Relaxed surfaces of VSiIr (F-43m)

Miller indices refer to the conventional cell with roughly a = 5.7 Å. A slab's termination, or an adsorbate's site, needn't be the most stable one. Unless it was free, the lattice is the bulk crystal's, which may come from another functional.

A (111) slab (5 Ir, 5 Si and 5 V atoms), relaxed in r2SCAN with the first 5 atoms held:
15
Lattice="4.0392 0 0 -2.0196 3.4981 0 0 0 29.4011" pbc="T T F"
V 0 2.332 12.227
Si 0 0 13.876
Ir 0 2.332 14.701
V 2.02 1.166 15.525
Si 0 2.332 17.174
Si 0 2.332 7.606
Ir 2.02 1.166 8.188
V 0 0 8.9
Si 2.02 1.166 10.606
Ir 0 0 11.423
Ir 2.02 1.166 18.014
V 0 0 18.803
Si 2.02 1.166 20.523
Ir 0 0 21.27
V 0 2.332 22.003

A (110) slab (8 Ir, 8 Si and 8 V atoms), relaxed in r2SCAN:
24
Lattice="4.0392 0 0 0 5.7123 0 0 0 28.6973" pbc="T T F"
V 0 5.683 7.293
Ir 2.02 1.387 7.404
Si 0 2.744 7.373
Si 2.02 0.005 9.319
V 2.02 2.881 9.277
Ir 0 4.315 9.293
V 0 0.021 11.32
Ir 2.02 1.445 11.324
Si 0 2.874 11.324
Si 2.02 0.02 13.341
V 2.02 2.879 13.338
Ir 0 4.307 13.338
V 0 0.023 15.36
Ir 2.02 1.451 15.36
Si 0 2.877 15.356
Si 2.02 0.018 17.373
V 2.02 2.877 17.377
Ir 0 4.301 17.373
V 0 0.025 19.42
Ir 2.02 1.459 19.404
Si 0 2.861 19.378
Ir 0 4.244 21.293
Si 2.02 5.6 21.325
V 2.02 2.826 21.404

A (331) slab (20 Ir, 20 Si and 20 V atoms), relaxed in r2SCAN with the first 22 atoms held:
60
Lattice="8.0785 0 0 2.0196 8.8033 0 0 0 27.665" pbc="T T F"
Si 2.02 6.95 11.867
Si 6.059 6.95 11.867
Ir 4.039 5.56 12.194
Ir 8.078 5.56 12.194
V 2.02 4.17 12.522
V 6.059 4.17 12.522
Si 2.02 1.39 13.177
Si 6.059 1.39 13.177
Ir 0 0 13.505
Ir 4.039 0 13.505
V 4.039 7.413 13.832
V 8.078 7.413 13.832
Si 4.039 4.633 14.488
Si 8.078 4.633 14.488
Ir 2.02 3.243 14.815
Ir 6.059 3.243 14.815
V 4.039 1.853 15.143
V 8.078 1.853 15.143
Si 2.02 7.877 15.798
Si 6.059 7.877 15.798
Ir 4.039 6.487 16.126
Ir 8.078 6.487 16.126
Si 1.993 5.791 8.226
Si 6.088 5.782 8.232
Ir 8.083 4.451 8.42
Ir 4.039 4.596 8.411
V 2.081 3.097 8.572
V 6.002 3.091 8.568
V 8.076 1.707 8.892
Si 2.074 0.409 9.211
Si 6.006 0.405 9.202
Ir 6.062 7.843 9.588
Ir 2.015 7.851 9.558
V 8.09 6.49 9.828
V 4.025 6.512 9.862
Si 4.042 3.687 10.601
Si 8.078 3.712 10.65
Ir 2.006 2.311 10.883
Ir 6.075 2.305 10.88
V 4.039 0.933 11.185
V 8.08 0.89 11.261
V 2.02 5.096 16.463
V 6.058 5.106 16.514
Si 2.012 2.338 17.123
Si 6.067 2.333 17.118
Ir 8.08 0.947 17.431
Ir 4.04 0.972 17.391
V 4.051 8.345 17.76
V 8.069 8.354 17.759
Si 4.071 5.515 18.465
Si 8.044 5.526 18.468
Ir 6.065 4.105 18.693
Ir 2.009 4.187 18.765
V 4.01 2.714 19.062
V 8.106 2.703 19.089
Si 4.038 0.146 19.746
Si 2.028 8.78 19.702
Ir 4.045 7.45 19.879
Ir 8.085 7.462 19.883
V 2.021 6.025 20.258

A (210) slab (20 Ir, 20 Si and 20 V atoms), relaxed in r2SCAN:
60
Lattice="5.7123 0 0 0 12.7732 0 0 0 27.3332" pbc="T T F"
Si 0.614 6.772 7.765
Ir 1.394 4.59 8.06
Ir 4.173 10.87 8.087
Si 0.128 2.607 8.478
V 2.961 2.581 8.519
Si 2.814 8.9 8.545
V 5.678 9.03 8.552
V 4.426 0.668 9.006
Ir 1.536 0.676 9.225
Ir 4.382 7.096 9.261
V 0.026 5.087 9.833
Si 2.924 5.169 9.815
Si 0.081 11.492 9.782
V 2.831 11.445 9.857
Ir 4.303 3.173 10.45
Ir 1.389 9.555 10.5
V 0.067 1.285 11.102
Si 2.867 1.292 11.133
V 2.865 7.656 11.09
Si 0.014 7.649 11.153
Ir 4.305 12.155 11.716
Ir 1.454 5.745 11.761
Si 0.029 3.827 12.385
V 2.899 3.84 12.37
Si 2.871 10.211 12.392
V 5.707 10.228 12.389
Ir 1.473 1.925 13.047
Ir 4.297 8.301 13.041
Si 0.022 0.001 13.657
V 0.023 6.391 13.672
Si 2.879 6.386 13.676
V 2.879 12.769 13.661
Ir 4.33 4.461 14.286
Ir 1.441 10.858 14.292
Si 2.885 2.559 14.949
Si 0.015 8.949 14.941
V 2.851 8.931 14.944
V 0.043 2.547 14.963
Ir 4.31 0.642 15.572
Ir 1.449 7.005 15.617
Si 0.011 5.095 16.2
V 2.923 5.101 16.231
V 0.009 11.503 16.244
Si 2.871 11.511 16.18
Ir 4.245 9.605 16.833
Ir 1.447 3.214 16.883
Si 0.068 1.218 17.518
V 2.882 1.299 17.5
V 5.687 7.715 17.476
Si 2.937 7.668 17.552
Ir 4.392 5.711 18.108
Ir 1.526 12.063 18.072
V 1.57 5.719 18.327
V 0.104 3.806 18.814
V 2.822 10.13 18.781
Si 5.67 10.259 18.789
Si 2.984 3.78 18.856
Ir 1.316 8.29 19.246
Ir 4.25 1.797 19.273
Si 3.47 12.387 19.568
